Relaxed structures: I4/mmm Ca2ZnN2(001) on F-43m AlAs(100)

5 cells of Ca2ZnN2(001) on 4 of AlAs(100), with [120] along [01-1]; the film is strained by +0.6% and +0.6% in the plane and −0.2% along its normal. The learned potential PET-MAD placed the film on the substrate, for up to three pairs of terminations. DFT then relaxed up to 6 Å on each side of the interface, with the rest of the substrate held and the rest of the film rigid, and the same atoms of each slab alone.

The interface (28 Al, 28 As, 40 Ca, 40 N and 20 Zn atoms), relaxed in r2SCAN+rVV10:
156
Lattice="0 8.0146 0 -8.0146 0 0 0 0 56" pbc="T T F"
As -2.003 0.286 6.656
As -2.002 3.728 6.654
As -6.011 4.293 6.656
As -6.01 7.735 6.654
Al -6.008 2.007 6.832
Al -2.001 6.014 6.832
Al -4.006 4.005 8.126
Al 0 4.005 8.126
Al -8.013 8.013 8.126
Al -4.008 8.012 8.126
As -8 2 9.576
As -4.022 2.002 9.575
As -3.993 6.007 9.576
As -0.015 6.009 9.575
Al -6.011 2.004 10.988
Al -2.004 2.004 10.988
Al -6.011 6.011 10.988
Al -2.004 6.011 10.988
As -6.011 0 12.405
As -2.004 0 12.405
As -6.011 4.007 12.405
As -2.004 4.007 12.405
Al -4.007 0 13.822
Al 0 0 13.822
Al -4.007 4.007 13.822
Al 0 4.007 13.822
As -4.007 2.004 15.239
As 0 2.004 15.239
As -4.007 6.011 15.239
As 0 6.011 15.239
Al -6.011 2.004 16.655
Al -2.004 2.004 16.655
Al -6.011 6.011 16.655
Al -2.004 6.011 16.655
As -6.011 0 18.072
As -2.004 0 18.072
As -6.011 4.007 18.072
As -2.004 4.007 18.072
Al -7.999 4.041 19.494
Al -4.011 4.031 19.487
Al -8.012 7.981 19.491
Al -4.023 7.985 19.49
As -7.953 2.002 20.828
As -4.041 2.002 20.832
As -7.998 6.013 20.994
As -4.057 6.005 20.973
Al -1.982 1.941 22.13
Al -6.001 2.037 22.324
Al -2.037 5.976 22.363
Al -6.016 6.062 22.505
As -1.672 0.05 23.671
As -2.357 3.821 23.669
As -5.883 0.181 23.928
As -6.103 3.94 23.904
Al -3.624 1.03 24.679
Al -0.297 3.144 24.699
Ca -5.96 2.067 26.424
Ca -1.039 0.295 26.47
N -3.556 1.277 26.504
N -0.346 2.855 26.509
Ca -2.854 3.82 26.503
Ca -7.44 5.433 26.495
Ca -4.431 6.728 26.472
N -1.94 6.067 26.896
N -5.181 4.472 26.978
N -6.719 7.685 26.984
Zn -3.555 1.257 28.386
Zn -0.341 2.871 28.391
Zn -1.942 6.072 28.694
Zn -5.167 4.478 28.759
Zn -6.736 7.677 28.764
N -3.552 1.266 30.21
N -0.339 2.868 30.213
N -1.945 6.075 30.513
Ca -1.138 0.447 30.622
Ca -5.952 2.068 30.625
Ca -2.753 3.688 30.623
N -5.149 4.463 30.563
N -6.755 7.688 30.567
Ca -7.553 5.288 30.663
Ca -4.351 6.863 30.661
Ca -3.547 1.266 32.828
Ca -0.342 2.869 32.828
Ca -5.151 4.472 32.828
Ca -1.945 6.075 32.828
Ca -6.753 7.678 32.828
N -1.144 0.465 33.038
N -5.953 2.067 33.038
N -2.747 3.67 33.038
N -7.556 5.273 33.038
N -4.35 6.876 33.038
Zn -1.144 0.465 34.864
Zn -5.952 2.068 34.864
Zn -2.747 3.671 34.864
Zn -7.555 5.274 34.864
Zn -4.349 6.877 34.864
N -1.144 0.465 36.69
N -5.952 2.068 36.69
N -2.747 3.671 36.69
N -7.555 5.274 36.69
N -4.349 6.876 36.69
Ca -3.547 1.266 36.898
Ca -0.342 2.869 36.898
Ca -5.15 4.472 36.898
Ca -1.945 6.075 36.898
Ca -6.753 7.678 36.898
Ca -1.143 0.465 39.079
Ca -5.952 2.068 39.079
Ca -2.746 3.671 39.079
Ca -7.555 5.274 39.079
Ca -4.349 6.877 39.079
N -3.549 1.266 39.289
N -0.343 2.869 39.289
N -5.152 4.472 39.289
N -1.946 6.075 39.289
N -6.755 7.678 39.289
Zn -3.548 1.266 41.115
Zn -0.342 2.869 41.115
Zn -5.151 4.472 41.115
Zn -1.945 6.075 41.115
Zn -6.754 7.678 41.115
N -3.548 1.266 42.941
N -0.342 2.869 42.941
N -5.151 4.472 42.941
N -1.945 6.075 42.941
N -6.754 7.678 42.941
Ca -1.143 0.465 43.149
Ca -5.952 2.068 43.149
Ca -2.746 3.671 43.149
Ca -7.555 5.274 43.149
Ca -4.349 6.877 43.149
Ca -3.547 1.265 45.309
Ca -0.341 2.868 45.309
Ca -5.149 4.471 45.309
Ca -1.944 6.074 45.309
Ca -6.752 7.677 45.309
N -1.143 0.462 45.511
N -5.952 2.065 45.511
N -2.746 3.668 45.511
N -7.554 5.271 45.511
N -4.349 6.874 45.511
Zn -1.14 0.466 47.33
Zn -5.949 2.069 47.33
Zn -2.743 3.672 47.33
Zn -7.552 5.275 47.33
Zn -4.346 6.878 47.33
N -1.142 0.466 49.157
N -5.95 2.068 49.157
N -2.744 3.671 49.157
N -7.553 5.274 49.157
N -4.347 6.877 49.157
Ca -3.541 1.266 49.391
Ca -0.336 2.869 49.391
Ca -5.144 4.472 49.391
Ca -1.939 6.075 49.391
Ca -6.747 7.678 49.391

The strained slab of I4/mmm Ca2ZnN2(001) alone (40 Ca, 40 N and 20 Zn atoms), relaxed in r2SCAN+rVV10:
100
Lattice="0 8.0146 0 -8.0146 0 0 0 0 35.84" pbc="T T F"
Ca -1.143 0.468 6.534
Ca -5.952 2.071 6.534
Ca -2.746 3.674 6.534
Ca -7.555 5.276 6.534
Ca -4.348 6.88 6.534
N -3.549 1.269 6.738
N -0.344 2.872 6.738
N -5.153 4.475 6.738
N -1.947 6.078 6.738
N -6.756 7.681 6.738
Zn -3.548 1.269 8.563
Zn -0.343 2.872 8.563
Zn -5.151 4.475 8.563
Zn -1.945 6.078 8.563
Zn -6.754 7.681 8.563
N -3.548 1.269 10.383
N -0.342 2.872 10.383
N -5.151 4.475 10.383
N -1.945 6.078 10.383
N -6.754 7.681 10.383
Ca -1.143 0.468 10.595
Ca -5.952 2.071 10.595
Ca -2.747 3.673 10.595
Ca -7.555 5.277 10.595
Ca -4.349 6.879 10.595
Ca -3.548 1.269 12.76
Ca -0.342 2.872 12.76
Ca -5.151 4.475 12.76
Ca -1.945 6.078 12.76
Ca -6.754 7.681 12.76
N -1.145 0.468 12.97
N -5.954 2.071 12.97
N -2.748 3.674 12.97
N -7.556 5.277 12.97
N -4.351 6.879 12.97
Zn -1.144 0.468 14.796
Zn -5.953 2.071 14.796
Zn -2.747 3.674 14.796
Zn -7.556 5.277 14.796
Zn -4.35 6.88 14.796
N -1.144 0.468 16.622
N -5.953 2.071 16.622
N -2.747 3.674 16.622
N -7.556 5.277 16.622
N -4.35 6.88 16.622
Ca -3.548 1.269 16.83
Ca -0.342 2.872 16.83
Ca -5.151 4.475 16.83
Ca -1.945 6.078 16.83
Ca -6.754 7.681 16.83
Ca -1.143 0.468 19.011
Ca -5.952 2.071 19.011
Ca -2.747 3.674 19.011
Ca -7.555 5.277 19.011
Ca -4.349 6.88 19.011
N -3.549 1.269 19.221
N -0.343 2.872 19.221
N -5.152 4.475 19.221
N -1.946 6.078 19.221
N -6.755 7.681 19.221
Zn -3.549 1.27 21.047
Zn -0.343 2.873 21.047
Zn -5.151 4.476 21.047
Zn -1.946 6.078 21.047
Zn -6.754 7.681 21.047
N -3.549 1.269 22.872
N -0.343 2.872 22.872
N -5.151 4.475 22.872
N -1.946 6.078 22.872
N -6.754 7.681 22.872
Ca -1.143 0.468 23.081
Ca -5.952 2.071 23.081
Ca -2.747 3.674 23.081
Ca -7.555 5.277 23.081
Ca -4.349 6.88 23.081
Ca -3.547 1.268 25.241
Ca -0.341 2.871 25.241
Ca -5.15 4.474 25.241
Ca -1.944 6.077 25.241
Ca -6.753 7.68 25.241
N -1.143 0.466 25.443
N -5.952 2.068 25.443
N -2.746 3.671 25.443
N -7.555 5.274 25.443
N -4.349 6.877 25.443
Zn -1.141 0.469 27.262
Zn -5.949 2.072 27.262
Zn -2.744 3.675 27.262
Zn -7.552 5.278 27.262
Zn -4.347 6.881 27.262
N -1.142 0.469 29.089
N -5.951 2.072 29.089
N -2.745 3.675 29.089
N -7.554 5.277 29.089
N -4.348 6.88 29.089
Ca -3.542 1.269 29.323
Ca -0.336 2.872 29.323
Ca -5.145 4.475 29.323
Ca -1.939 6.078 29.323
Ca -6.748 7.681 29.323

The interface (28 Al, 28 As, 40 Ca, 40 N and 20 Zn atoms), relaxed in r2SCAN+rVV10:
156
Lattice="0 8.0146 0 -8.0146 0 0 0 0 60.48" pbc="T T F"
As -2.001 3.984 7.326
As -6.008 7.992 7.326
Al -4.533 0.002 9.123
Al -3.483 4.006 9.119
Al -0.526 4.009 9.123
Al -7.49 8.014 9.119
As -8.011 2.005 10.435
As -4.007 2.004 10.438
As -4.003 6.012 10.435
As 0 6.012 10.438
Al -6.011 2.027 11.866
Al -2.003 1.98 11.864
Al -6.01 5.987 11.864
Al -2.004 6.035 11.866
As -6.011 0 13.276
As -2.004 0 13.276
As -6.011 4.007 13.276
As -2.004 4.007 13.276
Al -4.007 0 14.692
Al 0 0 14.692
Al -4.007 4.007 14.692
Al 0 4.007 14.692
As -4.007 2.004 16.109
As 0 2.004 16.109
As -4.007 6.011 16.109
As 0 6.011 16.109
Al -6.011 2.004 17.526
Al -2.004 2.004 17.526
Al -6.011 6.011 17.526
Al -2.004 6.011 17.526
As -6.011 0 18.943
As -2.004 0 18.943
As -6.011 4.007 18.943
As -2.004 4.007 18.943
Al -4.007 0 20.36
Al 0 0 20.36
Al -4.007 4.007 20.36
Al 0 4.007 20.36
As -3.987 2.003 21.765
As -0.027 2.002 21.8
As -3.99 6.011 21.795
As -0.021 6.012 21.766
Al -5.993 1.997 23.157
Al -6.032 6.008 23.163
Al -1.985 6.019 23.241
Al -2.033 2 23.253
As -6.045 3.997 24.567
As -5.974 8.011 24.571
As -2.043 4.017 24.691
As -1.988 8.012 24.712
Al -7.924 0.554 25.893
Al -8.009 3.458 25.896
Al -4.105 4.584 25.898
Al -4.039 7.395 25.917
As -7.715 2.008 27.721
As -4.486 5.962 27.767
Ca -6.039 3.068 30.211
Ca -2.819 4.728 30.214
Ca -1.23 1.51 30.268
Ca -7.599 6.313 30.28
Ca -4.399 7.9 30.251
N -6.784 0.653 30.641
N -3.624 2.295 30.567
N -0.424 3.935 30.62
N -5.25 5.455 30.639
N -2 7.121 30.621
Zn -6.81 0.688 32.442
Zn -3.63 2.306 32.385
Zn -0.416 3.926 32.425
Zn -5.217 5.499 32.442
Zn -2.002 7.112 32.427
N -3.622 2.306 34.218
N -6.828 0.704 34.265
N -0.412 3.907 34.252
N -5.22 5.514 34.264
N -2.017 7.112 34.253
Ca -1.216 1.505 34.431
Ca -6.027 3.105 34.433
Ca -2.817 4.708 34.432
Ca -7.627 6.312 34.441
Ca -4.418 7.916 34.434
Ca -6.825 0.702 36.617
Ca -3.62 2.305 36.617
Ca -0.414 3.908 36.617
Ca -5.223 5.511 36.617
Ca -2.017 7.114 36.617
N -1.216 1.503 36.827
N -6.025 3.106 36.827
N -2.819 4.709 36.827
N -7.628 6.312 36.827
N -4.422 7.915 36.827
Zn -1.216 1.504 38.653
Zn -6.024 3.106 38.653
Zn -2.819 4.709 38.653
Zn -7.627 6.312 38.653
Zn -4.422 7.915 38.653
N -1.216 1.503 40.478
N -6.024 3.106 40.478
N -2.819 4.709 40.478
N -7.627 6.312 40.478
N -4.422 7.915 40.478
Ca -6.825 0.702 40.687
Ca -3.62 2.305 40.687
Ca -0.414 3.908 40.687
Ca -5.223 5.511 40.687
Ca -2.017 7.114 40.687
Ca -1.215 1.503 42.868
Ca -6.024 3.106 42.868
Ca -2.818 4.709 42.868
Ca -7.627 6.312 42.868
Ca -4.421 7.915 42.868
N -6.827 0.702 43.078
N -3.621 2.305 43.078
N -0.415 3.907 43.078
N -5.224 5.51 43.078
N -2.018 7.113 43.078
Zn -6.826 0.702 44.903
Zn -3.62 2.305 44.903
Zn -0.414 3.908 44.903
Zn -5.223 5.511 44.903
Zn -2.017 7.114 44.903
N -6.826 0.702 46.729
N -3.62 2.305 46.729
N -0.414 3.908 46.729
N -5.223 5.511 46.729
N -2.017 7.113 46.729
Ca -1.215 1.503 46.937
Ca -6.024 3.106 46.937
Ca -2.818 4.709 46.937
Ca -7.627 6.312 46.937
Ca -4.421 7.915 46.937
Ca -6.824 0.701 49.098
Ca -3.619 2.304 49.098
Ca -0.413 3.907 49.098
Ca -5.221 5.51 49.098
Ca -2.016 7.113 49.098
N -1.215 1.501 49.299
N -6.024 3.104 49.299
N -2.818 4.707 49.299
N -7.627 6.31 49.299
N -4.421 7.913 49.299
Zn -1.212 1.504 51.119
Zn -6.021 3.107 51.119
Zn -2.815 4.71 51.119
Zn -7.624 6.313 51.119
Zn -4.418 7.916 51.119
N -1.214 1.504 52.945
N -6.022 3.107 52.945
N -2.817 4.71 52.945
N -7.625 6.313 52.945
N -4.419 7.916 52.945
Ca -6.819 0.702 53.179
Ca -3.613 2.305 53.179
Ca -0.408 3.908 53.179
Ca -5.216 5.51 53.179
Ca -2.01 7.113 53.179
